Relaxed structures: Na2SiTeO6

In Na2SiTeO6, every Te atom was replaced by S or Se. Each began in the structure of Na2SiTeO6, and the atoms and the lattice relaxed within its symmetry.

Na2SiSO6 (R3), relaxed in PBEsol:
{"group": "R3", "cell": {"a": 4.648, "c": 15.784}, "sites": [["Na", "3a", 0, 0, 0.2838], ["Na", "3a", 0, 0, 0.9958], ["O", "9b", 0.0608, 0.7083, 0.5345], ["O", "9b", 0.0611, 0.3468, 0.4115], ["S", "3a", 0, 0, 0.8044], ["Si", "3a", 0, 0, 0.4757]]}

Na2SiSO6 (R3), relaxed in r2SCAN+D3(BJ):
{"group": "R3", "cell": {"a": 4.619, "c": 15.578}, "sites": [["Na", "3a", 0, 0, 0.2859], ["Na", "3a", 0, 0, 0.9942], ["O", "9b", 0.059, 0.7069, 0.5348], ["O", "9b", 0.0601, 0.3468, 0.4111], ["S", "3a", 0, 0, 0.8042], ["Si", "3a", 0, 0, 0.476]]}

Na2SiSeO6 (R3), relaxed in PBEsol:
{"group": "R3", "cell": {"a": 4.816, "c": 15.916}, "sites": [["Na", "3a", 0, 0, 0.0032], ["Na", "3a", 0, 0, 0.7181], ["O", "9b", 0.0014, 0.6127, 0.7958], ["O", "9b", 0.0572, 0.3405, 0.2579], ["Se", "3a", 0, 0, 0.1961], ["Si", "3a", 0, 0, 0.5239]]}

Na2SiSeO6 (R3), relaxed in r2SCAN+D3(BJ):
{"group": "R3", "cell": {"a": 4.782, "c": 15.693}, "sites": [["Na", "3a", 0, 0, 0.0048], ["Na", "3a", 0, 0, 0.7161], ["O", "9b", 0.0018, 0.6149, 0.7956], ["O", "9b", 0.0552, 0.3395, 0.2582], ["Se", "3a", 0, 0, 0.1964], ["Si", "3a", 0, 0, 0.5236]]}

Na2SiSeO6 (R3), held on the lattice of Na2SiTeO6, relaxed in r2SCAN:
{"group": "R3", "cell": {"a": 4.982, "c": 15.866}, "sites": [["Na", "3a", 0, 0, 0.7219], ["Na", "3a", 0, 0, 0.9996], ["O", "9b", 0.0024, 0.6069, 0.7959], ["O", "9b", 0.0629, 0.3395, 0.2578], ["Se", "3a", 0, 0, 0.1962], ["Si", "3a", 0, 0, 0.5237]]}

Na2SiSeO6 (R3), held on the lattice of Na2SiTeO6, relaxed in PBEsol:
{"group": "R3", "cell": {"a": 5.002, "c": 15.965}, "sites": [["Na", "3a", 0, 0, 0.7237], ["Na", "3a", 0, 0, 0.998], ["O", "9b", 0.002, 0.6054, 0.7957], ["O", "9b", 0.0644, 0.3406, 0.2579], ["Se", "3a", 0, 0, 0.196], ["Si", "3a", 0, 0, 0.524]]}

Na2SiSeO6 (R3), held on the lattice of Na2SiTeO6, relaxed in r2SCAN+D3(BJ):
{"group": "R3", "cell": {"a": 4.968, "c": 15.711}, "sites": [["Na", "3a", 0, 0, 0.0003], ["Na", "3a", 0, 0, 0.7211], ["O", "9b", 0.0025, 0.6075, 0.7953], ["O", "9b", 0.0625, 0.3394, 0.2583], ["Se", "3a", 0, 0, 0.1964], ["Si", "3a", 0, 0, 0.5235]]}
